Relaxed structures from a DFT study of CF2 adsorbed on hydroxylated anatase TiO2(001), with 4.7 terminal OH per nm²

They can include metastable forms and reference structures, such as a clean host or a free molecule. Learned potentials proposed many of the starting structures, and made any amorphous part.

A slab (CF2H12O78Ti36), relaxed in r2SCAN+rVV10 with the first 63 atoms held:
129
Lattice="11.3252 0 0 0 11.3252 0 0 0 29" pbc="T T F"
H 8.209 0.358 5
H 1.219 0.565 5.51
H 5.074 3.08 5.616
O 7.602 0.597 5.709
H 11.316 2.146 5.725
O 0.296 0.587 5.818
O 3.492 0.589 5.821
H 3.692 1.567 5.768
H 7.426 2.144 5.76
O 11.254 3.138 5.788
O 4.137 3.077 5.883
O 7.269 3.125 5.881
O 0.017 5.879 6.621
O 3.733 5.895 6.627
O 7.56 5.909 6.598
O 11.28 9.149 6.622
O 3.805 9.166 6.598
O 7.571 9.197 6.658
Ti 11.31 4.165 7.205
Ti 3.755 10.856 7.22
Ti 7.536 10.867 7.233
Ti 3.772 4.221 7.28
Ti 7.527 4.213 7.252
Ti 11.322 10.812 7.269
Ti -0.001 7.499 7.414
Ti 3.772 7.538 7.405
Ti 7.549 7.511 7.417
O 9.453 11.131 7.65
O 5.666 11.151 7.643
O 1.909 3.917 7.657
O 9.411 4.004 7.693
O 5.644 4.198 7.778
O 5.663 7.532 7.775
O 9.434 7.519 7.785
O 1.884 7.566 7.78
O 1.871 10.9 7.752
O 3.765 3.738 9.233
O 7.541 3.722 9.218
O 11.323 3.737 9.187
O 7.551 11.246 9.197
O 11.315 11.25 9.237
O 3.781 11.277 9.204
O 3.774 7.502 9.328
O 7.546 7.479 9.333
O 11.324 7.494 9.337
Ti 1.874 3.714 9.639
Ti 9.431 3.734 9.633
Ti 5.655 11.305 9.639
Ti 9.438 11.298 9.65
Ti 5.659 3.75 9.663
Ti 1.887 7.501 9.727
Ti 5.658 7.518 9.728
Ti 9.437 7.51 9.728
Ti 1.89 11.271 9.658
O 1.877 1.839 10.058
O 5.665 1.846 10.059
O 9.434 1.844 10.06
O 1.883 5.615 10.093
O 5.657 5.631 10.125
O 9.435 5.617 10.103
O 1.894 9.389 10.119
O 5.66 9.404 10.093
O 9.427 9.398 10.096
O 5.654 11.298 11.633
O 1.87 3.715 11.672
O 5.669 3.724 11.694
O 9.434 3.733 11.684
O 1.903 7.489 11.715
O 5.64 7.51 11.716
O 9.434 7.523 11.661
O 1.895 11.289 11.656
O 9.435 11.3 11.653
Ti 9.437 1.865 12.024
Ti 9.433 5.625 12.049
Ti 1.895 9.398 12.018
Ti 5.653 9.412 12.007
Ti 9.436 9.409 12.002
Ti 1.911 1.833 12.059
Ti 5.636 1.837 12.058
Ti 1.892 5.582 12.089
Ti 5.645 5.595 12.098
O -0.001 9.4 12.424
O 3.774 9.432 12.434
O 7.547 9.408 12.421
O 3.773 1.831 12.531
O 7.575 1.778 12.522
O 11.299 1.776 12.524
O 0.004 5.627 12.54
O 7.533 5.637 12.542
O 3.769 5.615 12.608
O 9.432 6.125 13.947
O 1.886 9.441 14.012
O 9.436 9.359 14.002
O 5.663 9.464 14.001
O 1.873 1.69 14.065
O 5.677 1.663 14.054
O 9.437 1.913 14.201
O 1.844 5.661 14.172
O 5.694 5.676 14.188
Ti 3.775 9.433 14.315
Ti 7.547 9.41 14.291
Ti 11.324 9.403 14.294
Ti 7.564 1.46 14.395
Ti 11.313 1.461 14.397
Ti 7.572 6.071 14.438
Ti 11.287 6.062 14.44
Ti 3.776 1.453 14.495
Ti 3.762 6.018 14.534
O 3.784 7.707 15.031
O 7.616 11.133 14.998
O 11.266 11.132 14.992
O 0.071 7.718 15.054
O 7.468 7.729 15.055
O 3.768 11.089 15.099
O 8.258 4.919 15.866
O 10.59 4.914 15.867
O 3.806 2.504 15.953
O 0.354 2.634 16.024
O 7.161 2.636 16.01
H 6.203 2.729 16.142
H 3.784 3.494 16.085
H 7.597 3.547 16.073
H 11.237 3.544 16.08
O 3.737 5.053 16.143
H 1.305 2.739 16.183
C 9.424 5.063 16.554
H 4.023 5.491 16.95
F 9.426 6.271 17.178
F 9.421 4.12 17.546

A slab (CF2H12O78Ti36), relaxed in r2SCAN+rVV10 with the first 63 atoms held:
129
Lattice="11.3252 0 0 0 11.3252 0 0 0 29" pbc="T T F"
H 8.209 0.358 5
H 1.219 0.565 5.51
H 5.074 3.08 5.616
O 7.602 0.597 5.709
H 11.316 2.146 5.725
O 0.296 0.587 5.818
O 3.492 0.589 5.821
H 3.692 1.567 5.768
H 7.426 2.144 5.76
O 11.254 3.138 5.788
O 4.137 3.077 5.883
O 7.269 3.125 5.881
O 0.017 5.879 6.621
O 3.733 5.895 6.627
O 7.56 5.909 6.598
O 11.28 9.149 6.622
O 3.805 9.166 6.598
O 7.571 9.197 6.658
Ti 11.31 4.165 7.205
Ti 3.755 10.856 7.22
Ti 7.536 10.867 7.233
Ti 3.772 4.221 7.28
Ti 7.527 4.213 7.252
Ti 11.322 10.812 7.269
Ti -0.001 7.499 7.414
Ti 3.772 7.538 7.405
Ti 7.549 7.511 7.417
O 9.453 11.131 7.65
O 5.666 11.151 7.643
O 1.909 3.917 7.657
O 9.411 4.004 7.693
O 5.644 4.198 7.778
O 5.663 7.532 7.775
O 9.434 7.519 7.785
O 1.884 7.566 7.78
O 1.871 10.9 7.752
O 3.765 3.738 9.233
O 7.541 3.722 9.218
O 11.323 3.737 9.187
O 7.551 11.246 9.197
O 11.315 11.25 9.237
O 3.781 11.277 9.204
O 3.774 7.502 9.328
O 7.546 7.479 9.333
O 11.324 7.494 9.337
Ti 1.874 3.714 9.639
Ti 9.431 3.734 9.633
Ti 5.655 11.305 9.639
Ti 9.438 11.298 9.65
Ti 5.659 3.75 9.663
Ti 1.887 7.501 9.727
Ti 5.658 7.518 9.728
Ti 9.437 7.51 9.728
Ti 1.89 11.271 9.658
O 1.877 1.839 10.058
O 5.665 1.846 10.059
O 9.434 1.844 10.06
O 1.883 5.615 10.093
O 5.657 5.631 10.125
O 9.435 5.617 10.103
O 1.894 9.389 10.119
O 5.66 9.404 10.093
O 9.427 9.398 10.096
O 5.654 11.298 11.633
O 1.87 3.715 11.672
O 5.668 3.724 11.694
O 9.434 3.733 11.684
O 1.903 7.489 11.715
O 5.64 7.51 11.716
O 9.434 7.524 11.661
O 1.895 11.289 11.656
O 9.434 11.3 11.653
Ti 9.437 1.865 12.023
Ti 9.432 5.625 12.049
Ti 1.895 9.398 12.018
Ti 5.653 9.412 12.007
Ti 9.435 9.409 12.002
Ti 1.911 1.833 12.059
Ti 5.636 1.837 12.058
Ti 1.892 5.582 12.089
Ti 5.645 5.595 12.098
O -0.001 9.4 12.424
O 3.774 9.432 12.434
O 7.547 9.409 12.421
O 3.772 1.831 12.531
O 7.575 1.778 12.522
O 11.299 1.776 12.524
O 0.004 5.628 12.54
O 7.533 5.637 12.543
O 3.769 5.615 12.609
O 9.432 6.125 13.947
O 1.885 9.441 14.012
O 9.435 9.359 14.002
O 5.662 9.464 14.001
O 1.873 1.689 14.065
O 5.676 1.663 14.053
O 9.437 1.913 14.202
O 1.843 5.661 14.172
O 5.693 5.676 14.189
Ti 3.775 9.433 14.315
Ti 7.547 9.411 14.292
Ti 11.323 9.404 14.294
Ti 7.563 1.46 14.395
Ti 11.312 1.461 14.397
Ti 7.572 6.071 14.439
Ti 11.287 6.062 14.44
Ti 3.775 1.453 14.495
Ti 3.762 6.018 14.535
O 3.784 7.707 15.031
O 7.616 11.134 14.999
O 11.265 11.132 14.992
O 0.07 7.718 15.054
O 7.468 7.729 15.056
O 3.768 11.089 15.099
O 8.258 4.919 15.866
O 10.59 4.915 15.867
O 3.806 2.504 15.953
O 0.356 2.636 16.022
O 7.16 2.637 16.009
H 6.202 2.731 16.14
H 3.783 3.494 16.085
H 7.598 3.548 16.072
H 11.238 3.545 16.079
O 3.734 5.054 16.144
H 1.308 2.742 16.178
C 9.424 5.062 16.554
H 4.012 5.494 16.953
F 9.425 6.269 17.182
F 9.421 4.116 17.544

A slab (H12O78Ti36), relaxed in r2SCAN+rVV10 with the first 63 atoms held:
126
Lattice="11.3252 0 0 0 11.3252 0 0 0 29" pbc="T T F"
H 8.209 0.358 5
H 1.219 0.565 5.51
H 5.074 3.08 5.616
O 7.602 0.597 5.709
H 11.316 2.146 5.725
O 0.296 0.587 5.818
O 3.492 0.589 5.821
H 3.692 1.567 5.768
H 7.426 2.144 5.76
O 11.254 3.138 5.788
O 4.137 3.077 5.883
O 7.269 3.125 5.881
O 0.017 5.879 6.621
O 3.733 5.895 6.627
O 7.56 5.909 6.598
O 11.28 9.149 6.622
O 3.805 9.166 6.598
O 7.571 9.197 6.658
Ti 11.31 4.165 7.205
Ti 3.755 10.856 7.22
Ti 7.536 10.867 7.233
Ti 3.772 4.221 7.28
Ti 7.527 4.213 7.252
Ti 11.322 10.812 7.269
Ti -0.001 7.499 7.414
Ti 3.772 7.538 7.405
Ti 7.549 7.511 7.417
O 9.453 11.131 7.65
O 5.666 11.151 7.643
O 1.909 3.917 7.657
O 9.411 4.004 7.693
O 5.644 4.198 7.778
O 5.663 7.532 7.775
O 9.434 7.519 7.785
O 1.884 7.566 7.78
O 1.871 10.9 7.752
O 3.765 3.738 9.233
O 7.541 3.722 9.218
O 11.323 3.737 9.187
O 7.551 11.246 9.197
O 11.315 11.25 9.237
O 3.781 11.277 9.204
O 3.774 7.502 9.328
O 7.546 7.479 9.333
O 11.324 7.494 9.337
Ti 1.874 3.714 9.639
Ti 9.431 3.734 9.633
Ti 5.655 11.305 9.639
Ti 9.438 11.298 9.65
Ti 5.659 3.75 9.663
Ti 1.887 7.501 9.727
Ti 5.658 7.518 9.728
Ti 9.437 7.51 9.728
Ti 1.89 11.271 9.658
O 1.877 1.839 10.058
O 5.665 1.846 10.059
O 9.434 1.844 10.06
O 1.883 5.615 10.093
O 5.657 5.631 10.125
O 9.435 5.617 10.103
O 1.894 9.389 10.119
O 5.66 9.404 10.093
O 9.427 9.398 10.096
O 1.899 11.278 11.628
O 5.659 11.303 11.636
O 9.426 11.294 11.636
O 1.871 3.713 11.674
O 5.667 3.729 11.693
O 9.433 3.723 11.68
O 1.885 7.495 11.699
O 5.656 7.532 11.67
O 9.437 7.507 11.687
Ti 1.888 9.395 12.04
Ti 5.657 9.426 12.029
Ti 9.436 9.413 12.028
Ti 1.889 1.824 12.084
Ti 5.655 1.865 12.107
Ti 9.436 1.863 12.096
Ti 1.875 5.577 12.119
Ti 5.66 5.623 12.105
Ti 9.433 5.601 12.127
O 3.775 9.408 12.435
O 7.546 9.389 12.423
O 11.324 9.397 12.423
O 3.779 1.839 12.537
O 7.551 1.804 12.549
O 11.313 1.806 12.507
O 3.765 5.61 12.53
O 7.542 5.601 12.546
O -0.001 5.607 12.572
O 1.87 1.468 13.989
O 5.645 6.064 13.995
O 5.665 9.445 13.984
O 9.434 9.43 13.972
O 1.884 9.465 13.989
O 5.663 1.714 14.095
O 9.452 1.705 14.092
O 1.909 5.787 14.103
O 9.414 5.875 14.068
Ti 7.549 9.411 14.338
Ti 11.323 9.398 14.345
Ti 3.773 9.437 14.356
Ti 3.753 1.426 14.524
Ti 7.537 1.438 14.516
Ti 11.321 1.384 14.479
Ti 3.769 6.108 14.481
Ti 7.531 6.102 14.51
Ti 11.311 6.052 14.554
O 0.012 7.771 15.126
O 3.736 7.786 15.12
O 7.563 7.805 15.146
O 7.573 11.1 15.102
O 11.279 11.051 15.135
O 3.803 11.067 15.161
O 0.308 2.49 15.921
O 3.489 2.492 15.916
O 4.121 4.979 15.897
O 7.29 5.031 15.898
O 7.586 2.491 16.04
H 3.689 3.471 15.98
H 7.436 4.049 16.012
H 11.316 4.051 16.041
O 11.256 5.042 15.985
H 1.235 2.473 16.22
H 5.054 4.988 16.174
H 8.119 2.211 16.792
